Relaxed structures from a DFT study of an adlayer of CH2CHCH2 on Co(0001)

They can include metastable forms and reference structures, such as a clean host or a free molecule. Learned potentials proposed many of the starting structures, and made any amorphous part.

A slab (C3Co64H5, net moment 103.1 μB), relaxed in rev-vdW-DF2 with the first 32 atoms held:
72
Lattice="9.913 0 0 -4.9565 8.5849 0 0 0 25" pbc="T T F"
Co 0 1.431 6
Co 2.478 1.431 6
Co 4.957 1.431 6
Co 7.435 1.431 6
Co -1.239 3.577 6
Co 1.239 3.577 6
Co 3.717 3.577 6
Co 6.196 3.577 6
Co -2.478 5.723 6
Co 0 5.723 6
Co 2.478 5.723 6
Co 4.957 5.723 6
Co -3.717 7.87 6
Co -1.239 7.87 6
Co 1.239 7.87 6
Co 3.717 7.87 6
Co 1.239 0.715 8.001
Co 3.717 0.715 8.001
Co 6.196 0.715 8.001
Co 8.674 0.715 8.001
Co 0 2.862 8.001
Co 2.478 2.862 8.001
Co 4.957 2.862 8.001
Co 7.435 2.862 8.001
Co -1.239 5.008 8.001
Co 1.239 5.008 8.001
Co 3.717 5.008 8.001
Co 6.196 5.008 8.001
Co -2.478 7.154 8.001
Co 0 7.154 8.001
Co 2.478 7.154 8.001
Co 4.957 7.154 8.001
Co 2.486 1.43 10.031
Co 4.968 1.427 10.041
Co -1.234 3.569 10.045
Co 1.24 3.57 10.044
Co 3.722 3.574 10.037
Co 6.204 3.569 10.041
Co -2.476 5.72 10.027
Co 0.01 5.718 10.021
Co 2.485 5.726 10.044
Co 4.961 5.717 10.031
Co -3.713 7.867 10.024
Co -1.235 7.869 10.027
Co 1.249 7.869 10.046
Co -0.006 1.428 10.052
Co 7.436 1.43 10.058
Co 3.717 7.877 10.052
Co 1.274 0.7 11.956
Co 3.718 0.71 11.971
Co 6.166 0.688 12.011
Co 0.012 2.868 12.021
Co 2.489 2.858 11.974
Co 4.958 2.861 11.971
Co 7.445 2.901 12.011
Co -1.233 5.04 11.951
Co 1.24 5.008 11.967
Co 3.725 5.001 11.975
Co 6.201 5.01 11.971
Co -0.024 7.133 11.951
Co 2.479 7.141 12.021
Co 4.987 7.132 11.957
Co -2.476 7.153 11.969
Co 8.702 0.7 12.068
C 7.401 0.009 13.697
C 8.651 2.171 13.697
H 6.434 0.57 13.896
H 7.683 2.73 13.896
C 8.595 0.761 14.032
H -0.417 2.728 14.151
H 2.383 7.585 14.151
H 9.402 0.294 14.602

A slab (C3Co64H5, net moment 103.7 μB), relaxed in rev-vdW-DF2 with the first 32 atoms held:
72
Lattice="9.913 0 0 -4.9565 8.5849 0 0 0 25" pbc="T T F"
Co 0 1.431 6
Co 2.478 1.431 6
Co 4.957 1.431 6
Co 7.435 1.431 6
Co -1.239 3.577 6
Co 1.239 3.577 6
Co 3.717 3.577 6
Co 6.196 3.577 6
Co -2.478 5.723 6
Co 0 5.723 6
Co 2.478 5.723 6
Co 4.957 5.723 6
Co -3.717 7.87 6
Co -1.239 7.87 6
Co 1.239 7.87 6
Co 3.717 7.87 6
Co 1.239 0.715 8.001
Co 3.717 0.715 8.001
Co 6.196 0.715 8.001
Co 8.674 0.715 8.001
Co 0 2.862 8.001
Co 2.478 2.862 8.001
Co 4.957 2.862 8.001
Co 7.435 2.862 8.001
Co -1.239 5.008 8.001
Co 1.239 5.008 8.001
Co 3.717 5.008 8.001
Co 6.196 5.008 8.001
Co -2.478 7.154 8.001
Co 0 7.154 8.001
Co 2.478 7.154 8.001
Co 4.957 7.154 8.001
Co 0.006 1.427 10.027
Co 2.491 1.427 10.043
Co 4.957 1.427 10.042
Co 7.442 1.428 10.031
Co -1.232 3.581 10.034
Co 1.252 3.577 10.043
Co 3.728 3.574 10.032
Co 6.205 3.574 10.034
Co 2.484 5.713 10.042
Co 4.966 5.719 10.034
Co -3.705 7.863 10.036
Co 1.231 7.856 10.044
Co 3.726 7.866 10.032
Co -2.463 5.726 10.061
Co 0.011 5.721 10.051
Co -1.229 7.867 10.051
Co 1.221 0.731 11.958
Co 3.725 0.725 12.018
Co 6.227 0.726 11.958
Co 8.678 0.713 11.974
Co 0.01 2.831 11.958
Co 2.492 2.863 11.969
Co 4.966 2.863 11.97
Co 7.437 2.859 11.97
Co -1.23 4.972 12.011
Co 1.261 5.003 12.018
Co 3.731 5.004 11.971
Co 6.198 5.003 11.97
Co 4.96 7.148 11.971
Co -2.503 7.173 12.012
Co 2.511 7.166 11.958
Co 0.02 7.16 12.086
C -0.022 5.694 13.714
C -1.275 7.854 13.715
H -0.982 5.127 13.914
H -2.243 7.302 13.918
C -0.08 7.103 14.05
H 3.625 0.285 14.154
H 0.831 5.137 14.152
H 0.728 7.571 14.619

A slab (C3Co64H5, net moment 103.1 μB), relaxed in rev-vdW-DF2 with the first 32 atoms held:
72
Lattice="9.913 0 0 -4.9565 8.5849 0 0 0 25" pbc="T T F"
Co 0 1.431 6
Co 2.478 1.431 6
Co 4.957 1.431 6
Co 7.435 1.431 6
Co -1.239 3.577 6
Co 1.239 3.577 6
Co 3.717 3.577 6
Co 6.196 3.577 6
Co -2.478 5.723 6
Co 0 5.723 6
Co 2.478 5.723 6
Co 4.957 5.723 6
Co -3.717 7.87 6
Co -1.239 7.87 6
Co 1.239 7.87 6
Co 3.717 7.87 6
Co 1.239 0.715 8.001
Co 3.717 0.715 8.001
Co 6.196 0.715 8.001
Co 8.674 0.715 8.001
Co 0 2.862 8.001
Co 2.478 2.862 8.001
Co 4.957 2.862 8.001
Co 7.435 2.862 8.001
Co -1.239 5.008 8.001
Co 1.239 5.008 8.001
Co 3.717 5.008 8.001
Co 6.196 5.008 8.001
Co -2.478 7.154 8.001
Co 0 7.154 8.001
Co 2.478 7.154 8.001
Co 4.957 7.154 8.001
Co 0.006 1.426 10.033
Co 2.485 1.426 10.041
Co 4.963 1.43 10.036
Co 7.439 1.427 10.038
Co -1.235 3.58 10.04
Co 1.247 3.589 10.048
Co 3.727 3.571 10.035
Co 6.202 3.572 10.037
Co -2.467 5.716 10.041
Co 0.017 5.725 10.049
Co 2.471 5.708 10.041
Co 4.963 5.718 10.038
Co -3.713 7.867 10.034
Co -1.218 7.857 10.05
Co 1.228 7.858 10.042
Co 3.725 7.867 10.03
Co 2.505 7.163 11.942
Co 1.241 0.713 11.982
Co 3.717 0.715 11.974
Co 6.202 0.717 11.97
Co 8.678 0.715 11.978
Co 0.003 2.833 11.956
Co 2.483 2.855 11.973
Co 4.964 2.86 11.978
Co 7.434 2.856 11.979
Co -1.25 4.999 11.997
Co 3.728 5.005 11.971
Co 6.195 5.003 11.978
Co -2.501 7.166 11.957
Co 4.961 7.153 11.978
Co 1.254 4.995 12.069
Co -0.004 7.164 12.07
C 0.045 5.769 13.916
H -0.916 5.211 14.025
C 1.251 4.992 14.082
C -0.03 7.199 14.085
H 1.129 3.971 14.459
H 2.115 5.514 14.508
H -0.979 7.604 14.451
H 0.85 7.693 14.511

A slab (C3Co64H5, net moment 103.1 μB), relaxed in rev-vdW-DF2 with the first 32 atoms held:
72
Lattice="9.913 0 0 -4.9565 8.5849 0 0 0 25" pbc="T T F"
Co 0 1.431 6
Co 2.478 1.431 6
Co 4.957 1.431 6
Co 7.435 1.431 6
Co -1.239 3.577 6
Co 1.239 3.577 6
Co 3.717 3.577 6
Co 6.196 3.577 6
Co -2.478 5.723 6
Co 0 5.723 6
Co 2.478 5.723 6
Co 4.957 5.723 6
Co -3.717 7.87 6
Co -1.239 7.87 6
Co 1.239 7.87 6
Co 3.717 7.87 6
Co 1.239 0.715 8.001
Co 3.717 0.715 8.001
Co 6.196 0.715 8.001
Co 8.674 0.715 8.001
Co 0 2.862 8.001
Co 2.478 2.862 8.001
Co 4.957 2.862 8.001
Co 7.435 2.862 8.001
Co -1.239 5.008 8.001
Co 1.239 5.008 8.001
Co 3.717 5.008 8.001
Co 6.196 5.008 8.001
Co -2.478 7.154 8.001
Co 0 7.154 8.001
Co 2.478 7.154 8.001
Co 4.957 7.154 8.001
Co 0.007 1.426 10.034
Co 2.486 1.429 10.036
Co 4.964 1.427 10.034
Co 7.442 1.434 10.043
Co -1.234 3.584 10.046
Co 1.249 3.576 10.029
Co 3.723 3.577 10.029
Co 6.206 3.584 10.046
Co -2.472 5.701 10.048
Co 2.485 5.723 10.044
Co -3.714 7.866 10.03
Co -1.23 7.868 10.03
Co 1.246 7.867 10.04
Co 3.722 7.867 10.041
Co -0.009 5.714 10.05
Co 4.979 5.715 10.051
Co -2.474 7.183 11.944
Co 1.245 0.718 11.977
Co 3.722 0.719 11.977
Co 6.197 0.713 11.979
Co 8.68 0.714 11.98
Co 0.029 2.843 11.953
Co 4.941 2.846 11.953
Co 2.484 2.86 11.972
Co 7.44 2.854 11.995
Co 1.247 5.008 11.974
Co 3.718 5.009 11.974
Co 0.009 7.161 11.973
Co 2.482 7.159 11.987
Co 4.955 7.162 11.975
Co -1.217 5.019 12.069
Co 6.182 5.024 12.066
C -2.449 4.317 13.897
H 7.46 3.203 14.001
C -1.173 4.962 14.08
C 6.187 4.969 14.076
H -0.351 4.335 14.441
H 5.367 4.346 14.449
H -1.184 5.967 14.519
H 6.206 5.974 14.513

A slab (C3Co64H5, net moment 103.4 μB), relaxed in rev-vdW-DF2 with the first 32 atoms held:
72
Lattice="9.913 0 0 -4.9565 8.5849 0 0 0 25" pbc="T T F"
Co 0 1.431 6
Co 2.478 1.431 6
Co 4.957 1.431 6
Co 7.435 1.431 6
Co -1.239 3.577 6
Co 1.239 3.577 6
Co 3.717 3.577 6
Co 6.196 3.577 6
Co -2.478 5.723 6
Co 0 5.723 6
Co 2.478 5.723 6
Co 4.957 5.723 6
Co -3.717 7.87 6
Co -1.239 7.87 6
Co 1.239 7.87 6
Co 3.717 7.87 6
Co 1.239 0.715 8.001
Co 3.717 0.715 8.001
Co 6.196 0.715 8.001
Co 8.674 0.715 8.001
Co 0 2.862 8.001
Co 2.478 2.862 8.001
Co 4.957 2.862 8.001
Co 7.435 2.862 8.001
Co -1.239 5.008 8.001
Co 1.239 5.008 8.001
Co 3.717 5.008 8.001
Co 6.196 5.008 8.001
Co -2.478 7.154 8.001
Co 0 7.154 8.001
Co 2.478 7.154 8.001
Co 4.957 7.154 8.001
Co 0.005 1.429 10.033
Co 2.49 1.429 10.042
Co 4.955 1.428 10.042
Co 7.44 1.429 10.026
Co -1.233 3.58 10.034
Co 1.244 3.575 10.033
Co 3.721 3.576 10.031
Co 6.198 3.582 10.042
Co 2.483 5.721 10.033
Co 4.965 5.716 10.042
Co -3.697 7.859 10.044
Co -1.237 7.867 10.05
Co 1.241 7.864 10.033
Co 3.723 7.867 10.033
Co -2.475 5.725 10.051
Co 0 5.724 10.06
Co 1.218 0.729 11.959
Co 3.717 0.729 12.017
Co 6.223 0.732 11.955
Co 8.679 0.714 11.975
Co 7.435 2.833 11.956
Co 0.009 2.861 11.972
Co 2.481 2.865 11.969
Co 4.956 2.864 11.968
Co -1.238 4.972 12.01
Co 1.249 5.004 11.97
Co 3.717 5.006 11.969
Co 6.186 5.005 12.018
Co 2.485 7.149 11.971
Co 0.034 7.173 12.008
Co 4.936 7.168 11.959
Co -2.488 7.163 12.088
C -2.435 5.693 13.711
C -1.183 7.855 13.709
H -1.473 5.126 13.906
H -0.211 7.303 13.902
C -2.375 7.102 14.049
H 3.833 0.285 14.151
H 6.628 5.138 14.157
H -3.18 7.569 14.622

A slab (C6Co64H10, net moment 102.5 μB), relaxed in rev-vdW-DF2 with the first 32 atoms held:
80
Lattice="9.913 0 0 -4.9565 8.5849 0 0 0 25" pbc="T T F"
Co 0 1.431 6
Co 2.478 1.431 6
Co 4.957 1.431 6
Co 7.435 1.431 6
Co -1.239 3.577 6
Co 1.239 3.577 6
Co 3.717 3.577 6
Co 6.196 3.577 6
Co -2.478 5.723 6
Co 0 5.723 6
Co 2.478 5.723 6
Co 4.957 5.723 6
Co -3.717 7.87 6
Co -1.239 7.87 6
Co 1.239 7.87 6
Co 3.717 7.87 6
Co 1.239 0.715 8.001
Co 3.717 0.715 8.001
Co 6.196 0.715 8.001
Co 8.674 0.715 8.001
Co 0 2.862 8.001
Co 2.478 2.862 8.001
Co 4.957 2.862 8.001
Co 7.435 2.862 8.001
Co -1.239 5.008 8.001
Co 1.239 5.008 8.001
Co 3.717 5.008 8.001
Co 6.196 5.008 8.001
Co -2.478 7.154 8.001
Co 0 7.154 8.001
Co 2.478 7.154 8.001
Co 4.957 7.154 8.001
Co -0.009 1.424 10.037
Co 2.484 1.437 10.027
Co 4.963 1.434 10.038
Co 7.433 1.426 10.04
Co -1.236 3.575 10.021
Co 1.238 3.574 10.047
Co 6.199 3.572 10.042
Co -2.484 5.72 10.03
Co 0.01 5.718 10.025
Co 4.952 5.705 10.044
Co -3.715 7.866 10.012
Co -1.242 7.869 10.022
Co 1.239 7.868 10.033
Co 3.713 7.876 10.035
Co 3.718 3.572 10.056
Co 2.487 5.718 10.058
Co 1.266 0.698 11.94
Co -1.237 5.034 11.936
Co -0.035 7.137 11.944
Co 4.984 7.162 11.928
Co 3.712 0.708 11.959
Co 6.162 0.686 11.993
Co -0.025 2.847 11.979
Co 2.447 2.843 12
Co 4.984 2.847 11.991
Co 7.473 2.881 11.967
Co 1.226 5.011 12.004
Co 6.207 5.01 12.008
Co -2.48 7.158 11.963
Co 2.462 7.177 11.983
Co 8.699 0.697 12.068
Co 3.722 5.029 12.076
C 7.368 0.013 13.695
C 8.642 2.159 13.696
C 2.472 4.245 13.696
C 4.965 4.244 13.693
H 6.41 0.59 13.886
H 7.683 2.722 13.893
H 2.478 3.128 13.895
H 4.955 3.127 13.89
C 8.574 0.747 14.029
C 3.719 4.905 14.034
H 1.564 4.698 14.142
H 5.872 4.699 14.139
H -0.423 2.707 14.15
H 2.325 7.597 14.159
H 9.374 0.275 14.607
H 3.726 5.821 14.633

A slab (C6Co64H10, net moment 102.8 μB), relaxed in rev-vdW-DF2 with the first 32 atoms held:
80
Lattice="9.913 0 0 -4.9565 8.5849 0 0 0 25" pbc="T T F"
Co 0 1.431 6
Co 2.478 1.431 6
Co 4.957 1.431 6
Co 7.435 1.431 6
Co -1.239 3.577 6
Co 1.239 3.577 6
Co 3.717 3.577 6
Co 6.196 3.577 6
Co -2.478 5.723 6
Co 0 5.723 6
Co 2.478 5.723 6
Co 4.957 5.723 6
Co -3.717 7.87 6
Co -1.239 7.87 6
Co 1.239 7.87 6
Co 3.717 7.87 6
Co 1.239 0.715 8.001
Co 3.717 0.715 8.001
Co 6.196 0.715 8.001
Co 8.674 0.715 8.001
Co 0 2.862 8.001
Co 2.478 2.862 8.001
Co 4.957 2.862 8.001
Co 7.435 2.862 8.001
Co -1.239 5.008 8.001
Co 1.239 5.008 8.001
Co 3.717 5.008 8.001
Co 6.196 5.008 8.001
Co -2.478 7.154 8.001
Co 0 7.154 8.001
Co 2.478 7.154 8.001
Co 4.957 7.154 8.001
Co -0.004 1.432 10.033
Co 2.483 1.434 10.001
Co 4.968 1.433 10.033
Co 1.237 3.57 10.033
Co 3.729 3.571 10.033
Co -2.474 5.718 10.041
Co 0.004 5.723 10.032
Co 2.481 5.724 10.016
Co 4.96 5.724 10.032
Co -3.708 7.853 10.035
Co -1.24 7.853 10.036
Co 1.24 7.871 10.041
Co 3.725 7.872 10.041
Co 7.439 1.427 10.06
Co -1.244 3.572 10.058
Co 6.209 3.573 10.058
Co 1.271 0.729 11.918
Co 3.691 0.729 11.919
Co 1.272 4.99 11.946
Co 3.688 4.992 11.946
Co 6.163 0.698 11.996
Co 8.715 0.698 11.997
Co 0.019 2.853 12.009
Co 2.483 2.852 11.958
Co 4.946 2.858 12.011
Co -1.196 5.021 11.974
Co 6.156 5.022 11.974
Co 0.008 7.146 12.001
Co 2.481 7.141 11.952
Co 4.955 7.148 12.001
Co 7.439 2.873 12.09
Co -2.475 7.178 12.069
C 8.688 2.048 13.696
C 6.192 2.053 13.694
C -1.23 6.43 13.71
C 6.183 6.432 13.71
H 6.189 0.928 13.869
H 8.685 0.924 13.872
H -1.218 5.325 13.923
H 6.17 5.327 13.921
C -2.48 7.097 14.029
C 7.44 2.696 14.05
H -0.322 6.896 14.144
H 5.276 6.897 14.145
H -0.318 2.49 14.155
H 5.284 2.497 14.152
H -2.479 8.041 14.581
H 7.442 3.591 14.68

A slab (C6Co64H10, net moment 102.2 μB), relaxed in rev-vdW-DF2 with the first 32 atoms held:
80
Lattice="9.913 0 0 -4.9565 8.5849 0 0 0 25" pbc="T T F"
Co 0 1.431 6
Co 2.478 1.431 6
Co 4.957 1.431 6
Co 7.435 1.431 6
Co -1.239 3.577 6
Co 1.239 3.577 6
Co 3.717 3.577 6
Co 6.196 3.577 6
Co -2.478 5.723 6
Co 0 5.723 6
Co 2.478 5.723 6
Co 4.957 5.723 6
Co -3.717 7.87 6
Co -1.239 7.87 6
Co 1.239 7.87 6
Co 3.717 7.87 6
Co 1.239 0.715 8.001
Co 3.717 0.715 8.001
Co 6.196 0.715 8.001
Co 8.674 0.715 8.001
Co 0 2.862 8.001
Co 2.478 2.862 8.001
Co 4.957 2.862 8.001
Co 7.435 2.862 8.001
Co -1.239 5.008 8.001
Co 1.239 5.008 8.001
Co 3.717 5.008 8.001
Co 6.196 5.008 8.001
Co -2.478 7.154 8.001
Co 0 7.154 8.001
Co 2.478 7.154 8.001
Co 4.957 7.154 8.001
Co 0.008 1.432 10.009
Co 2.487 1.436 10.044
Co 4.954 1.425 10.044
Co 7.421 1.43 10.036
Co -1.246 3.576 10.031
Co 1.242 3.578 10.039
Co 6.198 3.572 10.021
Co -2.47 5.724 10.009
Co 0.009 5.729 10.044
Co 2.476 5.718 10.044
Co 4.942 5.723 10.036
Co -3.725 7.868 10.031
Co -1.236 7.871 10.039
Co 3.72 7.864 10.02
Co 3.716 3.583 10.052
Co 1.238 7.876 10.052
Co 8.703 0.733 11.921
Co -0.026 2.84 11.943
Co 6.225 5.026 11.921
Co -2.505 7.133 11.942
Co 1.231 0.715 11.958
Co 3.686 0.683 11.998
Co 2.461 2.857 12.005
Co 4.987 2.877 11.955
Co 7.439 2.87 12.01
Co -1.247 5.008 11.958
Co 1.208 4.975 11.998
Co -0.018 7.149 12.005
Co 2.508 7.169 11.955
Co 4.961 7.163 12.01
Co 6.223 0.702 12.072
Co 3.744 4.994 12.073
C 4.905 0.018 13.695
C 6.156 2.177 13.69
C 2.426 4.312 13.696
C 3.678 6.47 13.689
H 3.938 0.583 13.885
H 5.184 2.72 13.871
H 1.459 4.878 13.884
H 2.707 7.013 13.871
C 6.101 0.769 14.031
C 3.622 5.062 14.031
H 6.997 2.741 14.141
H 4.52 7.033 14.14
H 2.352 3.306 14.155
H -0.125 7.596 14.154
H 6.898 0.319 14.629
H 4.418 4.612 14.631

A slab (C6Co64H10, net moment 102.8 μB), relaxed in rev-vdW-DF2 with the first 32 atoms held:
80
Lattice="9.913 0 0 -4.9565 8.5849 0 0 0 25" pbc="T T F"
Co 0 1.431 6
Co 2.478 1.431 6
Co 4.957 1.431 6
Co 7.435 1.431 6
Co -1.239 3.577 6
Co 1.239 3.577 6
Co 3.717 3.577 6
Co 6.196 3.577 6
Co -2.478 5.723 6
Co 0 5.723 6
Co 2.478 5.723 6
Co 4.957 5.723 6
Co -3.717 7.87 6
Co -1.239 7.87 6
Co 1.239 7.87 6
Co 3.717 7.87 6
Co 1.239 0.715 8.001
Co 3.717 0.715 8.001
Co 6.196 0.715 8.001
Co 8.674 0.715 8.001
Co 0 2.862 8.001
Co 2.478 2.862 8.001
Co 4.957 2.862 8.001
Co 7.435 2.862 8.001
Co -1.239 5.008 8.001
Co 1.239 5.008 8.001
Co 3.717 5.008 8.001
Co 6.196 5.008 8.001
Co -2.478 7.154 8.001
Co 0 7.154 8.001
Co 2.478 7.154 8.001
Co 4.957 7.154 8.001
Co 0.007 1.429 10.048
Co 4.961 1.433 10.042
Co -1.236 3.57 10.035
Co 1.241 3.566 10.031
Co 3.725 3.576 10.045
Co -2.48 5.716 10.011
Co 0.005 5.721 10.013
Co 2.488 5.72 10.031
Co 4.953 5.725 10.046
Co -3.715 7.867 10.034
Co -1.234 7.876 10.02
Co 1.248 7.872 10.024
Co 3.731 7.878 10.043
Co 2.482 1.43 10.057
Co 7.449 1.42 10.053
Co 6.189 3.559 10.05
Co -1.24 5.041 11.944
Co 1.215 5.03 11.943
Co 6.227 5.017 11.945
Co -2.449 7.133 11.939
Co 0.009 7.128 11.944
Co 2.461 7.143 11.942
Co 1.267 0.683 11.983
Co 3.725 0.682 11.998
Co 6.177 0.701 11.983
Co -0.005 2.898 11.993
Co 2.458 2.89 11.986
Co 7.463 2.882 11.99
Co 3.714 5.017 12.006
Co 4.969 7.147 12.005
Co 8.661 0.699 12.067
Co 4.967 2.872 12.088
C 0.057 0.005 13.685
C 4.907 1.411 13.716
C -1.189 2.166 13.703
C 3.656 3.572 13.699
H 1.021 0.564 13.886
H 3.944 0.847 13.904
H -0.219 2.717 13.897
H 2.686 3.021 13.894
C 8.774 0.752 14.028
C 4.848 2.822 14.049
H 3.594 4.591 14.133
H 5.077 7.574 14.128
H 5.744 0.848 14.167
H 7.893 2.732 14.165
H 7.982 0.281 14.618
H 5.639 3.294 14.639

A slab (C9Co64H15, net moment 101.9 μB), relaxed in rev-vdW-DF2 with the first 32 atoms held:
88
Lattice="9.913 0 0 -4.9565 8.5849 0 0 0 25" pbc="T T F"
Co 0 1.431 6
Co 2.478 1.431 6
Co 4.957 1.431 6
Co 7.435 1.431 6
Co -1.239 3.577 6
Co 1.239 3.577 6
Co 3.717 3.577 6
Co 6.196 3.577 6
Co -2.478 5.723 6
Co 0 5.723 6
Co 2.478 5.723 6
Co 4.957 5.723 6
Co -3.717 7.87 6
Co -1.239 7.87 6
Co 1.239 7.87 6
Co 3.717 7.87 6
Co 1.239 0.715 8.001
Co 3.717 0.715 8.001
Co 6.196 0.715 8.001
Co 8.674 0.715 8.001
Co 0 2.862 8.001
Co 2.478 2.862 8.001
Co 4.957 2.862 8.001
Co 7.435 2.862 8.001
Co -1.239 5.008 8.001
Co 1.239 5.008 8.001
Co 3.717 5.008 8.001
Co 6.196 5.008 8.001
Co -2.478 7.154 8.001
Co 0 7.154 8.001
Co 2.478 7.154 8.001
Co 4.957 7.154 8.001
Co -0.004 1.42 10.042
Co 2.483 1.437 10.028
Co 4.957 1.43 10.035
Co 7.433 1.427 10.037
Co -1.238 3.581 10.022
Co 1.234 3.573 10.022
Co 3.722 3.576 10.039
Co 6.2 3.571 10.03
Co -2.482 5.731 10.042
Co 0.006 5.719 10.024
Co 2.49 5.723 10.042
Co 4.95 5.708 10.024
Co -3.702 7.868 10.023
Co -1.241 7.871 10.039
Co 1.233 7.866 10.029
Co 3.712 7.882 10.024
Co 4.957 7.151 11.898
Co 1.269 0.709 11.968
Co 3.714 0.739 11.977
Co 6.178 0.694 11.975
Co -0.018 2.848 11.961
Co 4.984 2.849 11.977
Co 2.448 2.882 11.958
Co 7.473 2.875 11.957
Co -1.235 5.027 11.961
Co 1.261 4.995 11.964
Co 6.181 4.985 11.968
Co -0.001 7.112 11.957
Co 2.47 7.177 11.969
Co 8.7 0.695 12.073
Co 3.726 5.032 12.08
Co -2.502 7.142 12.078
C 2.526 0.034 13.701
C 7.383 0.016 13.694
C 8.654 2.162 13.693
C 4.965 4.235 13.701
C 2.473 4.256 13.698
C -1.215 6.443 13.699
H 3.505 0.568 13.894
H 6.429 0.596 13.885
H 7.693 2.719 13.894
H 2.473 3.145 13.9
H 4.943 3.12 13.891
H -0.25 6.992 13.901
C 8.591 0.748 14.028
C 3.726 4.912 14.036
C -2.405 7.207 14.035
H -0.409 2.712 14.142
H 1.569 4.716 14.144
H -1.169 5.43 14.144
H 1.697 0.611 14.153
H 5.876 4.668 14.155
H 2.343 7.597 14.151
H 9.376 0.279 14.63
H 3.737 5.828 14.634
H -3.208 6.763 14.632

A slab (C9Co64H15, net moment 102.3 μB), relaxed in rev-vdW-DF2 with the first 32 atoms held:
88
Lattice="9.913 0 0 -4.9565 8.5849 0 0 0 25" pbc="T T F"
Co 0 1.431 6
Co 2.478 1.431 6
Co 4.957 1.431 6
Co 7.435 1.431 6
Co -1.239 3.577 6
Co 1.239 3.577 6
Co 3.717 3.577 6
Co 6.196 3.577 6
Co -2.478 5.723 6
Co 0 5.723 6
Co 2.478 5.723 6
Co 4.957 5.723 6
Co -3.717 7.87 6
Co -1.239 7.87 6
Co 1.239 7.87 6
Co 3.717 7.87 6
Co 1.239 0.715 8.001
Co 3.717 0.715 8.001
Co 6.196 0.715 8.001
Co 8.674 0.715 8.001
Co 0 2.862 8.001
Co 2.478 2.862 8.001
Co 4.957 2.862 8.001
Co 7.435 2.862 8.001
Co -1.239 5.008 8.001
Co 1.239 5.008 8.001
Co 3.717 5.008 8.001
Co 6.196 5.008 8.001
Co -2.478 7.154 8.001
Co 0 7.154 8.001
Co 2.478 7.154 8.001
Co 4.957 7.154 8.001
Co 0.002 1.43 10.036
Co 2.476 1.432 10.049
Co 4.957 1.438 10.029
Co 7.448 1.425 10.037
Co 1.238 3.57 10.037
Co 3.723 3.574 10.038
Co -2.473 5.712 10.023
Co -0.002 5.718 10.028
Co 2.483 5.712 10.023
Co 4.956 5.721 10.035
Co -3.712 7.867 10.022
Co -1.236 7.874 10.029
Co 1.239 7.873 10.005
Co 3.728 7.878 10.021
Co -1.238 3.598 10.052
Co 6.183 3.567 10.05
Co 2.487 7.149 11.899
Co -2.474 7.151 11.944
Co 1.262 0.686 11.971
Co 3.722 0.701 11.974
Co 6.171 0.708 11.952
Co -0.007 2.845 11.972
Co 7.457 2.845 11.961
Co 2.458 2.886 11.981
Co 1.22 5.014 11.967
Co 3.717 5.01 11.983
Co 6.224 5.016 11.961
Co 0.04 7.15 11.951
Co 4.942 7.154 11.966
Co 8.651 0.691 12.062
Co 4.966 2.871 12.098
Co -1.238 5.027 12.125
C 4.908 1.428 13.717
C 8.667 2.02 13.721
C 3.663 3.587 13.697
C -2.444 5.874 13.721
C 0.052 5.868 13.699
C 4.996 8.486 13.682
H -2.445 6.999 13.848
H 0.078 6.991 13.847
H 0.98 0.478 13.917
H 3.943 0.871 13.904
H -0.288 2.57 13.932
H 2.692 3.038 13.892
C 8.727 0.604 14.015
H 7.803 2.56 14.148
C 4.855 2.838 14.053
H 3.603 4.61 14.125
C -1.196 5.242 14.083
H 0.959 5.422 14.149
H 5.066 7.458 14.096
H 5.75 0.865 14.16
H 6.565 5.441 14.186
H 7.931 0.098 14.569
H 5.643 3.3 14.657
H -1.187 4.361 14.729

A slab (C9Co64H15, net moment 102.6 μB), relaxed in rev-vdW-DF2 with the first 32 atoms held:
88
Lattice="9.913 0 0 -4.9565 8.5849 0 0 0 25" pbc="T T F"
Co 0 1.431 6
Co 2.478 1.431 6
Co 4.957 1.431 6
Co 7.435 1.431 6
Co -1.239 3.577 6
Co 1.239 3.577 6
Co 3.717 3.577 6
Co 6.196 3.577 6
Co -2.478 5.723 6
Co 0 5.723 6
Co 2.478 5.723 6
Co 4.957 5.723 6
Co -3.717 7.87 6
Co -1.239 7.87 6
Co 1.239 7.87 6
Co 3.717 7.87 6
Co 1.239 0.715 8.001
Co 3.717 0.715 8.001
Co 6.196 0.715 8.001
Co 8.674 0.715 8.001
Co 0 2.862 8.001
Co 2.478 2.862 8.001
Co 4.957 2.862 8.001
Co 7.435 2.862 8.001
Co -1.239 5.008 8.001
Co 1.239 5.008 8.001
Co 3.717 5.008 8.001
Co 6.196 5.008 8.001
Co -2.478 7.154 8.001
Co 0 7.154 8.001
Co 2.478 7.154 8.001
Co 4.957 7.154 8.001
Co -0.003 1.43 10.031
Co 2.482 1.43 10.043
Co 4.959 1.435 10.033
Co 7.449 1.417 10.032
Co -1.232 3.599 10.034
Co 1.241 3.575 10.028
Co 3.723 3.576 10.025
Co 6.174 3.573 10.034
Co -2.476 5.72 10.03
Co -0.004 5.72 10.026
Co 2.479 5.724 10.036
Co 4.957 5.726 10.027
Co -3.715 7.871 10.042
Co -1.242 7.87 10.042
Co 1.236 7.868 10.027
Co 3.716 7.877 10.026
Co 7.438 2.861 11.908
Co 1.26 0.732 11.977
Co 3.724 0.69 11.979
Co 6.179 0.727 11.965
Co 0.001 2.837 11.963
Co 2.484 2.896 11.958
Co 1.222 5.011 11.963
Co 3.723 4.987 11.96
Co 6.218 5.019 11.964
Co 0.029 7.133 11.958
Co 4.927 7.14 11.957
Co -2.5 7.162 11.977
Co 2.495 7.168 11.96
Co 8.661 0.726 12.096
Co 4.973 2.867 12.1
Co -1.24 4.992 12.1
C 0.064 1.401 13.703
C 4.907 1.392 13.71
C 3.693 3.569 13.714
C -2.478 5.783 13.711
C 0.014 5.758 13.712
C 3.745 7.843 13.706
H 1.026 0.832 13.888
H 3.936 0.845 13.9
H 2.721 3.03 13.906
H -2.469 6.899 13.897
H 0.029 6.869 13.906
H 4.701 7.273 13.894
C 8.774 0.668 14.05
H 5.746 0.816 14.145
H 0.145 2.412 14.145
C 4.878 2.8 14.056
C -1.241 5.11 14.055
H 0.92 5.292 14.147
H 6.519 5.343 14.148
H 2.892 7.293 14.149
H 3.647 4.585 14.151
H 7.992 1.139 14.655
H 5.682 3.243 14.651
H -1.253 4.192 14.652
